Relaxed crystal structures

Li2IrIn8 (P4/mmm), relaxed in r2SCAN:
{"group": "P4/mmm", "cell": {"a": 4.561, "c": 11.913}, "sites": [["Li", "2g", 0, 0, 0.3037], ["Ir", "1a", 0, 0, 0], ["In", "2e", 0, 0.5, 0.5], ["In", "2h", 0.5, 0.5, 0.311], ["In", "4i", 0, 0.5, 0.1282]]}

BaIr2In5 (Immm), relaxed in r2SCAN:
{"group": "Immm", "cell": {"a": 4.424, "b": 7.841, "c": 11.251}, "sites": [["Ba", "2a", 0, 0, 0], ["Ir", "4j", 0.5, 0, 0.271], ["In", "2d", 0.5, 0, 0.5], ["In", "8l", 0, 0.1977, 0.341]]}

SrIrIn4 (Pmma), relaxed in r2SCAN:
{"group": "Pmma", "cell": {"a": 8.689, "b": 4.345, "c": 7.691}, "sites": [["Sr", "2e", 0.25, 0, 0.3948], ["Ir", "2e", 0.25, 0, 0.8105], ["In", "2a", 0, 0, 0], ["In", "2f", 0.25, 0.5, 0.0589], ["In", "4j", 0.0669, 0.5, 0.6916]]}

BaIrIn6 (Immm), relaxed in r2SCAN:
{"group": "Immm", "cell": {"a": 4.6, "b": 9.222, "c": 10.236}, "sites": [["Ba", "2a", 0, 0, 0], ["Ir", "2d", 0.5, 0, 0.5], ["In", "4h", 0, 0.1676, 0.5], ["In", "8l", 0, 0.3448, 0.2296]]}

SrIrIn5 (P4/mmm), relaxed in r2SCAN:
{"group": "P4/mmm", "cell": {"a": 4.727, "c": 7.662}, "sites": [["Sr", "1a", 0, 0, 0], ["Ir", "1b", 0, 0, 0.5], ["In", "1c", 0.5, 0.5, 0], ["In", "4i", 0, 0.5, 0.308]]}

MgIrIn5 (P4/mmm), relaxed in r2SCAN:
{"group": "P4/mmm", "cell": {"a": 4.585, "c": 7.566}, "sites": [["Mg", "1a", 0, 0, 0], ["Ir", "1b", 0, 0, 0.5], ["In", "1c", 0.5, 0.5, 0], ["In", "4i", 0, 0.5, 0.2975]]}

NaIrIn5 (P4/mmm), relaxed in r2SCAN:
{"group": "P4/mmm", "cell": {"a": 4.64, "c": 7.443}, "sites": [["Na", "1a", 0, 0, 0], ["Ir", "1b", 0, 0, 0.5], ["In", "1c", 0.5, 0.5, 0], ["In", "4i", 0, 0.5, 0.2977]]}

PrIrIn2 (Cmcm), relaxed in r2SCAN:
{"group": "Cmcm", "cell": {"a": 4.418, "b": 10.44, "c": 7.988}, "sites": [["Pr", "4c", 0, 0.0686, 0.25], ["Ir", "4c", 0, 0.782, 0.25], ["In", "8f", 0, 0.3529, 0.0517]]}

LaIrIn2 (Cmcm), relaxed in PBEsol:
{"group": "Cmcm", "cell": {"a": 4.402, "b": 10.179, "c": 8.089}, "sites": [["La", "4c", 0, 0.0662, 0.25], ["Ir", "4c", 0, 0.7854, 0.25], ["In", "8f", 0, 0.3526, 0.0507]]}
